Relaxed point defects in PbMo2Se2O11 (P-1)

Each is one defect in a periodic cell, named by the atoms that it adds and removes. Nearby atoms may have rearranged, and its site needn't be the most stable one. Unless it was free, the lattice is the bulk crystal's, which may come from another functional.

N in place of one O atom (Mo12NO65Pb6Se12, charge +1), loosely relaxed in r2SCAN+rVV10:
96
Lattice="0.7459 -7.0275 -7.9657 -0.4329 7.9627 -8.0143 11.0677 7.5568 -0.0031" pbc="T T T"
O 9.242 7.226 -15.316
O 0.377 1.789 -15.014
Mo 9.008 5.583 -14.401
O 7.31 5.459 -14.268
Se 0.178 2.605 -13.456
O 1.489 3.732 -13.416
O 4.506 4.43 -13.274
O 9.543 6.221 -12.904
O 0.915 1.518 -12.4
Pb 3.369 2.369 -12.282
Pb 0.764 -0.857 -11.763
Pb 4.261 6.531 -11.733
O 3.231 -0.316 -11.563
O 6.773 7.382 -11.622
O 5.837 2.825 -10.958
O 9.092 10.296 -11.048
O 10.532 4.519 -10.815
O 3.208 4.414 -10.745
Se 7.576 6.445 -10.506
Se 4.061 -1.229 -10.447
O 6.31 5.3 -10.212
O 2.821 -2.439 -10.106
O 0.276 3.526 -9.729
O 8.267 3.484 -9.71
O 3.149 2.163 -9.553
O 4.452 7.878 -9.642
Mo 9.652 10.934 -9.558
O 1.079 0.394 -9.504
O 8.883 0.511 -9.525
O 10.803 2.337 -9.518
Mo 6.424 3.375 -9.474
O 6.453 9.701 -9.549
Se 10.103 3.885 -9.36
Se 3.053 3.846 -9.185
Se 6.272 11.396 -9.187
O 3.933 -0.273 -8.989
O 7.379 7.366 -9.023
O 6.532 -0.998 -8.627
O 6.248 1.79 -8.591
O 4.741 4.042 -8.578
O 9.864 6.549 -8.583
O 9.444 9.345 -8.582
O 2.096 6.345 -8.532
O 7.882 11.643 -8.541
Mo 5.544 8.263 -8.387
Mo 2.187 0.819 -8.28
Mo 9.985 0.806 -8.259
O 2.713 -4.028 -7.987
Mo 1.35 7.695 -7.79
Mo 5.822 0.168 -7.6
Mo 9.143 7.765 -7.618
O 10.033 11.97 -7.471
O 1.502 2.133 -7.414
O 6.855 4.394 -7.425
O 5.271 6.685 -7.395
O 4.774 9.469 -7.449
N 3.16 -2.924 -7.327
O 9.248 2.033 -7.308
O 1.859 -0.551 -7.073
O 4.085 1.217 -7.017
O 7.307 8.674 -6.956
Se 4.989 -2.951 -6.83
Se 0.588 4.656 -6.829
Se 8.461 4.651 -6.73
O 2.429 8.278 -6.598
O 0.439 6.361 -6.469
O 4.893 -1.249 -6.445
O 6.967 0.475 -6.393
Mo 5.091 5.105 -6.409
O 8.26 6.34 -6.397
O 10.274 8.101 -6.383
O 3.401 4.915 -6.3
O 11.158 4.984 -6.321
Mo 1.759 -2.195 -6.141
O 8.485 10.688 -5.796
O 5.329 3.155 -5.735
Se 3.973 2.096 -5.482
Se 7.138 9.62 -5.49
O 0.395 4.112 -5.255
O 8.267 4.102 -5.167
O 5.582 5.745 -4.9
O 2.226 -1.613 -4.581
O 4.725 1.037 -4.442
Pb 10.488 9.49 -4.352
O 7.882 8.668 -4.349
Pb 7.24 1.96 -4.215
Pb 7.874 6.15 -3.695
O 10.386 6.969 -3.627
O 1.753 2.222 -3.482
O 6.882 3.984 -2.742
Se 11.161 5.989 -2.527
O 4.149 2.771 -2.16
O 9.836 4.906 -2.241
Mo 2.471 2.623 -1.948
O 2.121 0.93 -1.194
O 11.003 6.914 -1.019

N in place of one O atom (Mo12NO65Pb6Se12, charge +3), loosely relaxed in r2SCAN+rVV10:
96
Lattice="0.7459 -7.0275 -7.9657 -0.4329 7.9627 -8.0143 11.0677 7.5568 -0.0031" pbc="T T T"
O 9.134 7.178 -15.38
O 0.359 1.794 -14.906
Se 5.238 5.029 -14.656
Mo 8.952 5.579 -14.485
O 7.126 5.425 -14.287
O 1.548 3.827 -13.575
Se 0.221 2.641 -13.397
O 4.792 4.421 -13.2
O 9.508 6.185 -13.009
O 1.045 1.646 -12.338
Pb 3.525 2.285 -12.229
Pb 0.812 -0.859 -11.741
Pb 4.268 6.571 -11.671
O 3.289 -0.205 -11.627
O 6.788 7.353 -11.64
O 9.149 10.309 -11.082
O 5.879 2.799 -10.957
O 3.217 4.353 -10.759
O 10.599 4.54 -10.799
Se 4.128 -1.201 -10.58
Se 7.585 6.436 -10.507
O 2.832 -2.4 -10.408
O 6.308 5.293 -10.209
O 8.295 3.522 -9.723
O 0.252 3.564 -9.653
O 4.408 7.889 -9.619
O 6.444 9.652 -9.604
Mo 9.627 10.935 -9.564
O 1.133 0.29 -9.488
O 8.824 0.58 -9.522
O 3.159 2.109 -9.529
O 10.796 2.356 -9.482
Mo 6.455 3.4 -9.487
Se 10.123 3.929 -9.35
Se 3.063 3.817 -9.193
O 3.989 -0.358 -9.059
O 7.379 7.352 -9.029
O 6.608 -1.011 -8.691
O 6.289 1.798 -8.595
O 4.74 4.014 -8.593
O 2.068 6.48 -8.618
O 9.871 6.539 -8.567
O 9.431 9.341 -8.594
O 7.834 11.606 -8.559
O 1.916 -3.419 -8.386
Mo 5.544 8.238 -8.389
Mo 2.254 0.738 -8.287
Mo 9.951 0.836 -8.289
Mo 5.892 0.172 -7.68
Mo 1.354 7.728 -7.707
Mo 9.146 7.765 -7.617
N 2.715 -3.126 -7.476
O 6.861 4.397 -7.454
O 1.534 1.987 -7.38
O 5.265 6.664 -7.408
O 4.824 9.467 -7.436
O 9.947 11.996 -7.408
O 9.234 2.022 -7.279
O 1.952 -0.741 -7.108
O 4.121 1.079 -7.022
O 7.315 8.65 -6.966
Se 0.544 4.651 -6.804
Se 8.451 4.659 -6.73
O 5.04 -1.351 -6.49
O 0.442 6.359 -6.464
O 2.481 8.165 -6.506
O 7.011 0.418 -6.438
Mo 5.07 5.073 -6.435
O 8.248 6.347 -6.401
O 10.28 8.112 -6.381
O 3.378 4.889 -6.342
Mo 1.617 -2.15 -5.943
O 5.329 3.111 -5.812
O 10.998 5.213 -5.833
O 8.392 10.71 -5.795
Se 4.006 2.033 -5.51
Se 7.119 9.566 -5.491
O 0.4 4.115 -5.234
O 8.224 4.109 -5.174
O 5.549 5.701 -4.918
O 2.269 -1.551 -4.46
O 4.791 1.036 -4.436
O 7.945 8.658 -4.365
Pb 7.294 1.917 -4.283
Pb 10.417 9.431 -4.346
Pb 7.839 6.112 -3.711
O 1.881 2.019 -3.484
O 10.334 7.019 -3.545
O 6.89 3.924 -2.822
Se 11.119 6.021 -2.471
O 9.799 4.934 -2.179
O 4.09 2.828 -2.066
Mo 2.402 2.68 -1.996
Se 6.677 3.378 -1.262
O 10.988 6.973 -0.962
O 2.072 1.26 -0.849

N in place of one O atom (Mo12NO65Pb6Se12, atomic moments summing to 0.7 μB), loosely relaxed in r2SCAN+rVV10:
96
Lattice="0.7459 -7.0275 -7.9657 -0.4329 7.9627 -8.0143 11.0677 7.5568 -0.0031" pbc="T T T"
O 9.304 7.185 -15.383
O 0.32 1.621 -14.948
Se 4.712 5.001 -14.801
Mo 9.087 5.605 -14.41
O 7.395 5.487 -14.224
O 1.563 3.629 -13.765
Se 0.194 2.569 -13.481
O 4.538 4.462 -13.216
O 9.672 6.214 -12.917
O 0.934 1.586 -12.357
Pb 3.457 2.386 -12.199
Pb 4.193 6.546 -11.755
Pb 0.903 -0.988 -11.746
O 3.441 -0.142 -11.626
O 6.717 7.375 -11.639
O 9.074 10.288 -11.069
O 5.766 2.756 -11.041
O 3.143 4.459 -10.719
O 10.883 4.493 -10.75
Se 4.205 -1.112 -10.506
Se 7.482 6.395 -10.528
O 2.866 -2.175 -10.204
O 6.142 5.325 -10.241
O 0.282 3.47 -9.748
O 8.041 3.512 -9.738
O 1.127 0.413 -9.607
O 8.887 0.439 -9.593
Mo 6.35 3.377 -9.552
O 4.425 7.925 -9.626
Mo 9.655 10.894 -9.574
O 3.13 2.21 -9.515
O 10.879 2.24 -9.529
O 6.429 9.719 -9.538
Se 10.742 3.949 -9.167
Se 6.293 11.42 -9.175
Se 2.987 3.911 -9.146
O 7.349 7.335 -9.051
O 4.062 -0.163 -9.031
O 1.287 -3.399 -8.557
O 6.61 -0.972 -8.595
O 6.151 1.794 -8.576
O 2.152 6.504 -8.616
O 9.908 6.546 -8.62
O 9.445 9.31 -8.607
O 4.614 4.11 -8.526
O 7.919 11.624 -8.546
Mo 2.233 0.772 -8.363
Mo 10.003 0.806 -8.358
Mo 5.531 8.278 -8.377
Mo 5.85 0.205 -7.616
Mo 1.394 7.686 -7.638
Mo 9.158 7.724 -7.631
O 6.765 4.38 -7.457
O 10.076 11.896 -7.471
N 3.435 -3.161 -7.431
O 1.949 -0.815 -7.373
O 1.471 1.949 -7.384
O 9.245 1.977 -7.369
O 5.243 6.699 -7.394
O 4.77 9.46 -7.399
O 7.331 8.665 -6.966
O 4.027 1.15 -6.94
Se 0.632 4.551 -6.848
Se 8.397 4.58 -6.838
O 4.922 -1.249 -6.481
O 0.487 6.253 -6.484
O 8.259 6.28 -6.472
Mo 1.717 -2.369 -6.369
Mo 5.037 5.112 -6.426
O 2.498 8.04 -6.39
O 10.271 8.062 -6.388
O 6.939 0.534 -6.347
O 3.343 4.98 -6.248
O 11.089 4.955 -6.24
O 8.532 10.678 -5.772
O 5.235 3.158 -5.742
Se 3.892 2.092 -5.462
Se 7.192 9.609 -5.488
O 0.48 4.006 -5.273
O 8.237 4.028 -5.266
O 2.266 -1.755 -4.864
O 5.619 5.719 -4.932
O 7.943 8.625 -4.372
O 4.649 1.107 -4.349
Pb 7.18 1.944 -4.223
Pb 10.492 9.469 -4.235
Pb 7.954 6.095 -3.775
O 10.471 6.93 -3.637
O 1.676 2.297 -3.068
O 6.89 4.004 -2.733
Se 11.232 5.951 -2.521
O 9.888 4.886 -2.235
O 4.006 3.02 -1.799
Mo 2.315 2.888 -1.579
O 11.096 6.9 -1.047
O 2.127 1.306 -0.607

N in place of one O atom (Mo12NO65Pb6Se12, charge +2, atomic moments summing to 0.8 μB), loosely relaxed in r2SCAN+rVV10:
96
Lattice="0.7459 -7.0275 -7.9657 -0.4329 7.9627 -8.0143 11.0677 7.5568 -0.0031" pbc="T T T"
O 9.225 7.231 -15.33
O 0.368 1.818 -14.966
Mo 9.002 5.594 -14.411
O 7.301 5.448 -14.27
Se 0.157 2.62 -13.422
O 1.452 3.803 -13.44
O 4.479 4.406 -13.316
O 9.547 6.228 -12.916
O 0.944 1.572 -12.374
Pb 3.402 2.306 -12.238
Pb 0.759 -0.883 -11.772
Pb 4.323 6.55 -11.707
O 3.266 -0.254 -11.605
O 6.769 7.382 -11.615
O 9.11 10.31 -11.059
O 5.841 2.82 -10.958
O 10.56 4.538 -10.806
O 3.211 4.378 -10.75
Se 4.096 -1.224 -10.538
Se 7.574 6.444 -10.498
O 2.835 -2.453 -10.319
O 6.3 5.301 -10.225
O 0.28 3.53 -9.713
O 8.275 3.507 -9.721
O 4.445 7.876 -9.644
O 6.455 9.687 -9.551
Mo 9.655 10.935 -9.558
O 1.112 0.315 -9.492
O 8.866 0.551 -9.522
O 3.145 2.121 -9.54
O 10.809 2.361 -9.496
Mo 6.432 3.375 -9.476
Se 10.104 3.91 -9.355
Se 3.052 3.819 -9.19
Se 6.282 11.382 -9.195
O 3.948 -0.359 -9.027
O 7.371 7.358 -9.014
O 6.587 -1 -8.67
O 6.27 1.789 -8.594
O 4.736 4.021 -8.589
O 2.104 6.412 -8.567
O 9.858 6.546 -8.563
O 9.443 9.341 -8.589
O 7.885 11.631 -8.539
Mo 5.536 8.261 -8.382
Mo 2.224 0.748 -8.281
Mo 9.968 0.828 -8.258
O 2.504 -3.7 -8.104
Mo 1.339 7.702 -7.752
Mo 5.872 0.149 -7.629
Mo 9.134 7.771 -7.612
O 4.764 9.475 -7.454
O 10.031 11.978 -7.463
O 1.518 2.026 -7.394
O 6.848 4.409 -7.446
O 5.257 6.689 -7.389
N 3.122 -2.945 -7.259
O 9.236 2.049 -7.293
O 1.889 -0.685 -7.076
O 4.108 1.142 -7.04
O 7.3 8.687 -6.959
Se 5.075 -2.981 -6.847
Se 0.588 4.642 -6.835
Se 8.443 4.667 -6.726
O 2.431 8.275 -6.569
O 4.948 -1.29 -6.488
O 0.455 6.359 -6.478
O 7.008 0.443 -6.414
Mo 5.074 5.095 -6.421
O 8.235 6.356 -6.393
O 10.266 8.111 -6.374
O 3.383 4.902 -6.326
Mo 1.651 -2.161 -5.958
O 11.033 5.139 -6.019
O 5.327 3.131 -5.787
O 8.489 10.696 -5.793
Se 3.987 2.061 -5.519
Se 7.142 9.63 -5.49
O 0.407 4.109 -5.259
O 8.224 4.118 -5.167
O 5.55 5.715 -4.901
O 2.15 -1.517 -4.452
O 4.752 1.03 -4.458
O 7.904 8.678 -4.357
Pb 10.438 9.465 -4.356
Pb 7.265 1.961 -4.231
Pb 7.848 6.149 -3.687
O 1.845 2.102 -3.555
O 10.34 6.996 -3.578
O 6.889 3.963 -2.753
Se 11.134 6.011 -2.496
O 9.821 4.919 -2.207
O 4.133 2.739 -2.14
Mo 2.451 2.621 -2.029
O 2.084 1.075 -1.073
O 11.003 6.954 -0.991
